Relaxed structures: amorphous Ge32Sb12Se56

A learned potential made each cell by melting and quenching, and DFT then relaxed it at 0 K.

A cell of the glass, with its volume free (Ge32Sb12Se56), relaxed in r2SCAN+rVV10:
100
Lattice="14.356 0 0 0 14.356 0 0 0 14.356" pbc="T T T"
Se 11.993 1.922 0.394
Ge 2.586 7.703 0.433
Se 1.27 2.051 0.506
Se 1.265 5.829 0.507
Ge 2.444 14.207 0.495
Se 0.252 12.842 0.801
Se 5.959 0.277 0.896
Sb 4.993 12.198 0.91
Se 6.193 8.599 1.084
Ge 0.178 10.25 1.085
Se 8.722 2.742 1.228
Ge 12.974 4.192 1.228
Se 10.633 12.912 1.27
Sb 9.642 6.872 1.372
Se 13.038 7.752 2.138
Sb 7.663 4.88 2.163
Se 6.899 11.354 2.506
Se 2.594 8.628 2.656
Ge 10.739 10.655 2.661
Sb 12.576 13.888 2.74
Ge 4.88 0.758 2.97
Se 2.877 13.872 3.038
Se 4.323 3.035 3.083
Sb 8.331 13.431 3.052
Se 11.606 4.175 3.341
Ge 0.603 7.567 3.507
Ge 11.238 6.787 3.626
Se 12.979 11.443 3.716
Se 1.215 5.292 3.868
Se 0.173 2.181 4.575
Se 8.009 3.915 4.604
Se 9.384 11.564 4.603
Se 4.783 6.091 4.671
Se 6.338 0.282 4.819
Ge 5.658 3.89 4.867
Se 11.085 0.262 5.005
Sb 13.471 4.481 5.182
Se 0.103 8.626 5.545
Ge 9.949 8.444 5.595
Sb 4.953 12.424 5.604
Se 7.462 8.203 5.763
Se 3.945 9.628 5.962
Ge 11.788 12.3 5.96
Ge 13.124 1.006 6.079
Sb 2.997 1.636 6.546
Ge 2.172 8.119 6.632
Sb 3.241 5.694 6.691
Se 14.214 13.4 6.66
Se 10.412 6.227 6.824
Se 5.246 2.949 7.018
Se 7.026 11.732 6.954
Sb 7.467 6.198 7.422
Se 10.729 9.771 7.564
Se 3.669 13.64 7.622
Se 12.437 2.386 7.86
Ge 5.605 9.32 7.861
Se 8.34 0.537 8.072
Ge 1.932 10.869 8.31
Se 4.892 6.843 8.389
Se 1.964 2.462 8.745
Se 1.521 8.478 8.848
Ge 10.65 12.877 8.915
Sb 10.686 7.638 9.014
Ge 7.011 13.062 8.986
Sb 14.134 1.016 9.365
Se 8.153 7.441 9.626
Se 9.473 3.802 9.811
Se 4.029 10.868 9.756
Ge 4.624 13.274 9.954
Ge 9.199 1.499 10.072
Se 8.678 11.661 10.114
Se 12.282 11.24 10.248
Ge 5.435 1.787 10.345
Se 5.935 4.328 10.398
Ge 0.392 11.157 10.352
Se 11.105 0.23 10.702
Se 13.896 2.815 11.3
Se 2.704 5.889 11.312
Se 13.702 7.225 11.534
Se 1.252 13.08 11.556
Ge 8.016 3.961 11.843
Se 7.587 1.351 11.854
Se 5.552 8.098 11.927
Ge 4.237 4.308 12.106
Ge 0.009 9.37 12.104
Se 3.861 1.988 12.235
Ge 0.616 5.328 12.546
Ge 11.693 12.015 12.526
Ge 8.937 12.258 12.668
Se 6.049 11.791 12.88
Ge 13.736 13.453 12.962
Se 9.151 9.804 13.182
Ge 13.897 1.52 13.307
Ge 6.83 9.55 13.322
Ge 10.023 3.232 13.572
Se 1.974 9.709 13.554
Se 12.6 9.99 13.728
Ge 4.854 7.219 14.008
Se 5.229 4.884 14.21
Se 11.163 5.429 14.176

A cell of the glass, with its volume free (Ge32Sb12Se56), relaxed in r2SCAN+rVV10:
100
Lattice="14.1775 0 0 0 14.1775 0 0 0 14.1775" pbc="T T T"
Ge 13.063 8.785 0.071
Se 9.224 13.641 0.13
Se 0.925 7.209 0.287
Se 12.694 0.606 0.487
Ge 1.594 10.902 0.564
Ge 10.995 4.411 0.745
Se 3.033 12.875 0.664
Se 10.194 9.858 0.777
Se 7.596 7.185 0.875
Ge 11.412 12.488 1.014
Ge 1.904 0.992 1.13
Sb 5.139 8.226 1.135
Sb 13.487 3.587 1.359
Se 13.704 10.841 1.802
Se 4.181 1.535 2.092
Se 4.337 5.956 2.176
Se 2.758 9.729 2.323
Sb 9.575 0.917 2.513
Se 9.486 4.602 2.548
Sb 0.25 6.083 2.641
Se 12.212 7.406 2.776
Ge 9.083 8.792 2.809
Se 7.29 10.525 3.025
Se 0.746 0.009 3.174
Se 7.151 0.11 3.172
Se 10.914 13.096 3.526
Se 12.443 2.946 3.686
Ge 0.655 9.436 3.711
Ge 10.248 6.446 4.009
Ge 2.831 12.8 4.04
Ge 5.626 9.064 4.096
Ge 3.808 2.15 4.29
Ge 0.215 1.939 4.529
Se 1.94 3.633 4.453
Se 10.484 10.034 4.864
Ge 8.959 12.046 4.918
Se 5.753 3.341 4.997
Ge 7.248 1.459 5.111
Se 9.482 2.142 5.314
Se 7.349 7.462 5.321
Se 1.145 11.472 5.426
Ge 13.507 5.813 5.636
Se 4.929 10.888 5.639
Se 2.36 7.827 5.796
Se 3.499 0.36 5.894
Se 11.23 5.104 6.23
Ge 9.222 8.651 6.412
Ge 2.858 10.052 6.371
Se 13.012 8.187 6.468
Se 13.918 1.13 6.661
Ge 5.901 6.144 7.027
Se 10.489 13.046 7.133
Se 6.975 0.41 7.25
Ge 1.949 1.696 7.556
Sb 3.073 4.834 7.626
Se 7.846 10.249 7.608
Ge 9.423 1.105 7.68
Se 7.674 4.439 7.818
Sb 11.034 7.174 7.948
Se 0.432 5.223 7.969
Ge 0.856 7.721 7.959
Ge 5.995 2.612 8.42
Se 2.597 10.221 8.717
Ge 9.525 11.531 8.695
Se 5.959 7.623 8.945
Se 13.885 12.615 8.893
Se 11.386 10.128 9.126
Sb 3.948 12.399 9.156
Ge 1.686 13.971 9.264
Sb 3.572 6.979 9.621
Se 10.428 4.561 9.921
Se 3.725 4.372 10.104
Ge 7.939 4.872 10.369
Se 7.506 2.279 10.479
Se 8.449 12.407 10.616
Se 12.91 7.489 10.681
Se 11.234 0.605 10.939
Sb 6.805 10.357 10.935
Ge 13.251 13.488 10.978
Se 8.705 8.352 11.447
Se 1.036 0.525 11.501
Ge 11.225 9.36 11.499
Ge 11.779 5.575 11.57
Se 4.092 11.482 11.571
Se 13.5 3.99 12.075
Sb 5.438 2.269 12.159
Sb 1.252 5.739 12.241
Sb 0.697 10.036 12.357
Se 12.866 11.678 12.503
Ge 3.782 13.772 12.538
Se 4.412 7.296 12.892
Ge 10.856 0.938 13.276
Se 6.039 0.13 13.412
Se 9.764 3.03 13.391
Se 6.702 10.671 13.525
Se 2.524 3.898 13.62
Se 10.908 6.424 13.609
Ge 8.356 8.994 13.736
Se 6.455 4.041 13.757
Ge 4.434 5.234 14.102

A cell of the glass, with its volume free (Ge32Sb12Se56), relaxed in r2SCAN+rVV10:
100
Lattice="14.1569 0 0 0 14.1569 0 0 0 14.1569" pbc="T T T"
Se 13.204 0.325 0.398
Se 7.529 12.029 0.442
Sb 2.926 0.147 0.543
Se 9.427 0.777 0.505
Se 12.958 6.888 0.47
Ge 11.256 2.405 0.747
Se 9.194 4.249 0.868
Se 6.474 8.554 0.855
Se 13.617 10.623 1.02
Ge 5.782 4.673 1.149
Se 3.349 4.802 1.082
Se 3.673 10.874 1.139
Sb 9.136 8.498 1.484
Ge 5.597 12.092 1.852
Ge 0.735 3.996 2.312
Se 4.806 0.1 2.379
Sb 13.679 13.872 2.899
Se 1.359 1.6 2.967
Se 10.662 11.816 3.23
Se 12.048 4.916 3.312
Se 6.32 4.372 3.431
Sb 9.398 4.594 3.439
Ge 4.259 2.929 3.647
Se 8.717 7.093 3.596
Se 4.621 7.894 3.614
Se 12.65 8.638 3.575
Se 6.59 11.135 3.753
Se 8.17 0.624 3.978
Se 11.958 1.174 4.181
Sb 2.26 6.864 4.201
Ge 10.205 13.76 4.576
Ge 12.224 6.666 4.877
Ge 11.659 10.37 4.87
Se 2.838 4.475 5.072
Ge 4.716 11.815 5.229
Ge 4.651 9.252 5.598
Ge 2.969 0.142 5.807
Se 13.554 11.501 5.846
Se 4.883 1.832 5.929
Se 14.08 5.9 6.153
Ge 7.229 0.837 6.301
Sb 0.694 1.854 6.263
Ge 5.153 5.932 6.32
Se 9.906 9.563 6.29
Se 2.752 7.951 6.549
Ge 10.516 7.256 6.567
Se 6.73 8.037 6.559
Se 7.162 4.239 6.795
Se 6.498 12.555 6.837
Se 10.115 13.196 6.887
Ge 9.098 5.422 7.524
Ge 12.412 12.827 7.465
Sb 0.034 8.051 7.741
Se 10.66 3.687 7.805
Se 1.872 3.221 8.092
Se 13.6 0.522 8.242
Se 3.058 13.572 8.27
Se 11.712 7.269 8.683
Ge 12.682 4.842 8.842
Se 4.398 5.671 8.784
Ge 7.003 8.226 8.939
Ge 5.523 13.46 8.998
Se 11.785 11.395 9.271
Se 1.582 10.3 9.44
Ge 2.657 1.476 9.46
Ge 6.498 4.247 9.495
Se 8.43 6.384 9.644
Sb 7.846 10.698 9.595
Sb 8.499 1.76 9.715
Se 0.92 6.563 9.672
Se 5.278 11.068 9.798
Ge 4.846 7.629 10.144
Se 4.694 2.291 10.455
Ge 13.688 10.805 10.552
Ge 2.302 8.291 10.698
Se 7.895 13.815 11.211
Se 11.585 0.85 11.253
Se 1.266 1.546 11.384
Se 12.176 4.819 11.475
Se 12.612 8.986 11.634
Se 8.821 3.408 11.667
Sb 2.757 3.683 11.712
Se 5.322 6.012 11.947
Se 8.238 9.416 11.876
Se 0.36 12.457 11.982
Ge 11.068 2.896 12.406
Se 4.481 13.629 12.636
Ge 9.889 13.951 12.553
Sb 3.969 11.118 12.686
Ge 0.075 5.544 12.847
Se 10.674 11.719 12.947
Se 1.994 8.391 13.139
Ge 6.545 10.338 13.266
Sb 9.478 6.434 13.583
Ge 13.86 8.809 13.632
Ge 12.838 12.303 13.666
Ge 6.78 6.426 13.814
Ge 3.665 2.7 13.985
Se 6.06 2.707 14.017
Se 0.285 3.427 14.149

A cell of the glass, with its volume free (Ge32Sb12Se56), relaxed in r2SCAN+rVV10:
100
Lattice="14.1019 0 0 0 14.1019 0 0 0 14.1019" pbc="T T T"
Se 8.963 3.153 0.143
Ge 13.101 12.881 0.092
Se 6.41 5.574 0.241
Ge 7.937 8.294 0.346
Se 9 10.598 0.295
Sb 10.501 7.393 0.527
Sb 0.455 9.406 0.479
Sb 4.191 6.889 0.73
Se 10.859 13.869 0.696
Se 2.956 4.665 0.963
Se 5.285 10.45 1.148
Se 12.458 10.713 1.076
Ge 7.183 11.842 1.133
Ge 9.832 4.946 1.482
Se 13.978 3.388 1.914
Sb 8.18 1.067 2.006
Se 13.873 7.416 2.055
Ge 4.094 1.498 2.185
Se 0.376 14.001 2.153
Se 6.168 2.561 2.742
Ge 11.791 4.028 2.677
Sb 6.667 8.902 2.793
Se 3.996 13.328 2.93
Se 10.193 8.607 2.957
Ge 1.748 4.812 3.1
Se 4.878 7.097 3.23
Se 1.403 10.457 3.322
Se 7.905 12.531 3.336
Se 8.453 5.166 3.439
Se 11.185 1.909 3.594
Ge 0.105 12.397 3.839
Ge 13.88 1.754 3.873
Se 2.672 2.543 3.902
Ge 13.993 8.734 4.085
Ge 10.099 6.674 4.267
Se 11.877 12.079 4.267
Se 12.198 5.567 4.448
Se 4.734 10.508 4.555
Sb 5.695 12.974 4.831
Ge 4.793 3.75 5.218
Ge 12.439 10.156 5.506
Se 1.151 7.446 5.689
Ge 10.289 3.003 5.824
Se 8.676 1.045 5.873
Se 1.072 13.102 5.894
Se 4.803 1.51 6.425
Se 8.347 10.482 6.397
Se 9.7 7.081 6.567
Se 13.891 3.954 6.664
Ge 4.401 9.579 6.699
Se 3.156 4.844 6.832
Ge 10.416 9.36 6.787
Ge 0.288 11.081 6.935
Se 5.626 7.601 7.011
Ge 1.969 9.259 7.025
Se 7.006 4.353 7.064
Ge 6.976 1.97 7.22
Ge 1.833 2.875 7.414
Sb 12.309 2.094 7.511
Ge 8.065 12.779 7.912
Se 10.565 13.068 8.037
Ge 7.22 9.282 8.388
Se 5.301 11.03 8.351
Se 10.32 3.31 8.792
Sb 5.171 4.767 8.929
Se 11.064 9.257 9.081
Se 0.023 11.78 9.16
Se 1.932 8.389 9.325
Se 13.051 6.168 9.367
Sb 1.198 0.807 9.53
Se 7.186 1.192 9.457
Sb 10.437 5.789 9.52
Ge 10.365 11.436 9.724
Se 3.715 14.092 9.728
Se 1.787 3.32 10
Ge 4.986 2.092 10.09
Se 8.078 11.598 10.233
Sb 4.548 8.738 10.315
Ge 12.048 0.175 10.454
Se 7.4 4.736 10.61
Ge 1.021 10.245 10.894
Ge 13.535 3.414 11.021
Se 10.052 1.273 11.578
Se 4.015 6.393 11.577
Se 11.699 11.974 11.642
Ge 12.974 6.384 11.744
Ge 4.697 12.71 11.904
Se 14.017 1.007 11.982
Se 3.587 10.394 12.035
Ge 6.361 6.221 12.076
Se 7.297 8.415 12.06
Se 10.756 5.521 12.155
Se 13.185 8.672 12.296
Se 5.245 2.351 12.508
Ge 9.513 13.068 12.697
Se 0.369 4.967 12.798
Se 2.964 13.164 13.537
Ge 11.248 2.041 13.613
Sb 3.02 1.659 13.699
Se 6.915 13.924 14.095

A cell of the glass, with its volume free (Ge32Sb12Se56), relaxed in r2SCAN+rVV10:
100
Lattice="14.12 0 0 0 14.12 0 0 0 14.12" pbc="T T T"
Se 9.009 3.592 0.289
Se 12.285 1.727 0.384
Sb 0.298 0.175 0.477
Se 3.246 5.034 0.86
Ge 13.996 5.414 0.941
Se 11.154 9.71 1.083
Ge 8.49 5.761 1.335
Sb 9.459 13.512 1.308
Se 1.756 2.05 1.635
Ge 11.409 7.418 1.696
Sb 6.647 9.725 1.783
Se 6.259 1.413 1.951
Se 3.643 12.793 2.033
Ge 2.172 10.908 2.069
Se 6.304 5.855 2.223
Se 3.211 8.803 2.31
Ge 8.677 1.939 2.386
Sb 7.218 12.399 2.834
Se 13.437 7.423 2.926
Ge 13.607 13.389 2.934
Se 9.704 6.687 3.144
Se 11.929 3.789 3.412
Ge 11.122 13.104 3.384
Sb 5.043 3.03 3.566
Se 0.419 11.281 3.656
Se 8.41 10.318 4.031
Se 1.377 4.833 4.165
Se 0.325 0.936 4.501
Sb 10.927 10.58 4.48
Sb 13.092 5.596 4.873
Ge 12.406 2.048 4.969
Se 4.108 0.959 5.11
Se 4.957 10.633 5.123
Se 10.636 0.526 5.185
Se 4.773 6.053 5.187
Se 7.109 3.182 5.266
Se 1.743 8.495 5.419
Ge 2.481 6.243 5.71
Se 7.532 13.45 5.794
Se 7.821 8.035 6.327
Se 9.922 5.361 6.561
Ge 3.441 9.659 6.622
Sb 2.739 2.562 6.743
Ge 6.163 1.159 6.752
Ge 1.144 13.062 6.825
Ge 6.073 4.821 6.877
Ge 6.212 11.763 6.908
Se 10.209 11.366 6.966
Se 12.876 3 7.123
Ge 8.08 10.125 7.446
Se 13.266 9.161 7.509
Se 1.584 5.56 7.801
Ge 10.689 3.631 7.928
Ge 8.074 6.217 7.92
Se 4.564 8.212 8.17
Se 2.48 11.215 8.18
Se 9.049 1.917 8.282
Se 4.686 3.506 8.306
Se 13.184 13.085 8.287
Se 2.04 0.752 8.421
Ge 4.475 12.86 8.573
Ge 2.572 7.348 9.059
Sb 11.961 10.827 9.055
Ge 0.435 8.56 9.382
Ge 8.42 9.674 9.842
Se 10.431 8.411 9.966
Se 6.336 0.697 10.133
Se 10.9 4.325 10.223
Se 13.451 6.567 10.418
Ge 9.063 2.813 10.5
Ge 8.647 6.477 10.544
Se 4.96 11.302 10.458
Se 13.158 1.64 10.605
Ge 0.09 13.503 10.673
Se 6.806 8.246 10.776
Se 8.886 11.851 10.804
Se 7.114 4.122 11.02
Se 3.286 6.278 11.071
Se 0 10.101 11.067
Ge 6.707 12.693 11.164
Se 3.5 1.829 12.046
Ge 1.109 6.064 11.982
Se 9.392 1.124 12.131
Ge 11.789 0.858 12.314
Ge 12.548 8.26 12.307
Se 12.334 12.69 12.263
Ge 5.915 1.462 12.452
Se 0.476 3.906 12.69
Ge 6.604 3.693 13.486
Se 8.527 7.168 13.513
Se 6.503 13.377 13.469
Se 5.348 10.208 13.57
Sb 3.721 12.346 13.569
Ge 2.538 3.104 13.796
Se 0.624 7.549 13.758
Sb 5.213 6.385 13.971
Ge 3.392 8.566 13.971
Sb 8.795 9.756 13.992
Se 1.399 10.965 13.961
Se 11.708 5.847 14.063

A cell of the glass, with its volume free (Ge32Sb12Se56), relaxed in r2SCAN+rVV10:
100
Lattice="14.0879 0 0 0 14.0879 0 0 0 14.0879" pbc="T T T"
Ge 4.332 4.48 0.059
Se 3.844 10.803 0.507
Se 4.994 6.864 0.699
Se 13.164 2.095 0.865
Ge 13.597 10.107 0.927
Se 8.526 5.315 1.121
Sb 10.512 2.355 1.3
Se 9.906 8.584 1.308
Ge 9.611 10.97 1.623
Se 1.083 8.374 1.705
Se 12.476 5.794 1.806
Se 5.516 3.465 2.096
Se 9.917 0.003 2.244
Ge 6.385 5.725 2.197
Se 7.257 10.826 2.272
Se 0.307 11.974 2.256
Ge 13.581 3.798 2.49
Sb 3.037 2.017 2.921
Se 1.751 4.314 2.994
Sb 6.794 13.287 3.096
Ge 1.977 9.877 3.587
Ge 12.226 8.764 3.659
Ge 12.676 13.115 3.735
Se 10.919 11.016 3.785
Ge 5.298 8.724 3.953
Se 4.45 12.307 3.952
Se 0.923 0.613 4.148
Se 6.877 6.721 4.245
Se 3.094 7.483 4.18
Se 12.236 3.279 4.381
Se 4.336 1.833 5.132
Se 0 9.615 5.239
Se 7.861 12.61 5.414
Se 8.208 2.003 5.464
Se 10.758 7.704 5.501
Ge 13.996 2.201 5.609
Se 0.04 6.078 5.552
Ge 9.514 10.226 5.787
Ge 5.648 11.732 5.949
Ge 6.45 3.87 5.988
Ge 13.198 11.831 6.033
Ge 3.037 13.989 6.167
Se 5.492 9.442 6.365
Se 3.296 4.759 6.488
Sb 2.188 7.14 6.607
Sb 10.082 3.549 6.915
Ge 12.505 7.091 6.978
Se 12.529 1.075 7.127
Ge 1.379 3.496 7.14
Se 8.268 5.407 7.182
Se 11.086 11.366 7.306
Se 4.993 13.125 7.737
Sb 7.564 0.839 7.777
Se 0.689 12.054 7.844
Se 2.312 1.49 8.185
Se 5.805 2.714 8.285
Se 13.468 8.672 8.428
Se 8.422 8.785 8.425
Se 11.778 5.394 8.503
Ge 0.21 4.945 8.849
Sb 0.007 0.185 9.052
Se 9.44 2.385 9.144
Se 5.561 6.675 9.257
Ge 7.572 4.286 9.415
Ge 10.543 9.497 9.589
Ge 7.532 11.867 9.749
Se 3.035 4.309 10.133
Se 11.254 13.81 10.054
Ge 0.2 7.144 10.217
Se 2.363 8.316 10.17
Ge 6.943 8.356 10.192
Se 13.546 3.324 10.52
Se 5.636 10.322 10.726
Ge 10.235 7.162 11.034
Se 2.93 12.721 11.022
Se 6.938 13.869 11.11
Ge 11.801 11.703 11.238
Sb 3.855 6.526 11.275
Se 9.289 10.894 11.383
Sb 4.102 0.916 11.607
Se 9.886 4.769 11.624
Ge 1.437 3.689 11.778
Ge 12.062 0.997 12.079
Se 6.128 4.03 12.314
Se 8.023 7.741 12.346
Se 12.244 7.589 12.554
Se 0.713 10.401 12.823
Ge 7.96 5.317 12.921
Se 9.748 1.638 13.011
Se 1.995 1.829 13.063
Se 1.201 5.525 13.281
Sb 12.686 5.095 13.409
Se 12.258 12.927 13.421
Sb 6.212 10.54 13.485
Sb 2.12 12.639 13.482
Ge 6.9 13.233 13.501
Ge 2.528 8.789 13.678
Ge 11.362 9.632 13.769
Se 4.674 0.179 14.046
Ge 9.687 13.129 14.013
